Relaxed point defects in Co5Cu3SiAl7 (R3m)

Each is one defect in a periodic cell, named by the atoms that it adds and removes. Nearby atoms may have rearranged, and its site needn't be the most stable one. Unless it was free, the lattice is the bulk crystal's, which may come from another functional.

One Co vacancy (Al28Co19Cu12Si4, net moment 6.1 μB), relaxed in r2SCAN:
63
Lattice="0 0 -9.9365 -8.1233 4.69 -3.3122 0 9.3799 3.3122" pbc="T T T"
Cu -6.093 5.862 -11.567
Al -4.054 4.643 -10.771
Al -6.129 8.238 -10.771
Co -6.161 3.557 -9.993
Co -4.059 7.036 -9.853
Al -4.074 2.352 -9.152
Al -6.123 5.845 -9.076
Al -1.993 5.825 -9.096
Al -4.075 9.431 -9.096
Cu -2.03 1.172 -8.255
Cu -4.058 4.719 -8.262
Cu -6.065 8.196 -8.262
Cu -2.073 8.183 -8.287
Al -6.125 3.536 -7.481
Al -1.994 3.548 -7.459
Al -6.048 10.569 -7.459
Si -4.07 7.03 -7.359
Si 0 0 -7.323
Co 0 2.266 -6.681
Co -6.061 5.881 -6.626
Co -2.056 5.921 -6.646
Co -4.023 9.329 -6.646
Co -4.064 2.346 -6.541
Al -2 1.155 -5.764
Al -4.048 4.741 -5.784
Al 0 4.676 -5.84
Al -6.041 8.193 -5.784
Al -2.034 8.205 -5.794
Co 0 0 -4.993
Cu -6.05 3.493 -4.975
Cu -2.058 3.506 -4.95
Co -4.053 7.04 -5.004
Cu -6.116 10.534 -4.95
Cu 0 7.036 -4.943
Al 0 2.307 -4.168
Al -6.06 5.881 -4.158
Al -2.076 5.879 -4.147
Al -4.07 9.333 -4.147
Si -4.053 2.34 -4.047
Co -1.962 8.247 -3.369
Co -2.063 1.191 -3.314
Co -4.1 4.639 -3.333
Co -6.156 8.2 -3.333
Co 0 4.687 -3.229
Al 0 0 -2.528
Al -6.089 3.515 -2.482
Al -2.082 3.503 -2.471
Al -4.049 7.042 -2.528
Al 0 7.07 -2.452
Al -6.13 10.515 -2.471
Co -4.07 2.35 -1.692
Cu 0 2.394 -1.663
Cu -2.008 5.844 -1.638
Cu -4.066 9.409 -1.638
Al -1.998 8.226 -0.856
Al -2.064 1.191 -0.846
Si 0 4.699 -0.734
Co -1.967 3.51 -0.021
Co 0 6.998 -0.002
Co -6.067 10.611 -0.021
Al 0 2.349 0.83
Co 0 4.68 1.621
Al 0 6.997 2.466
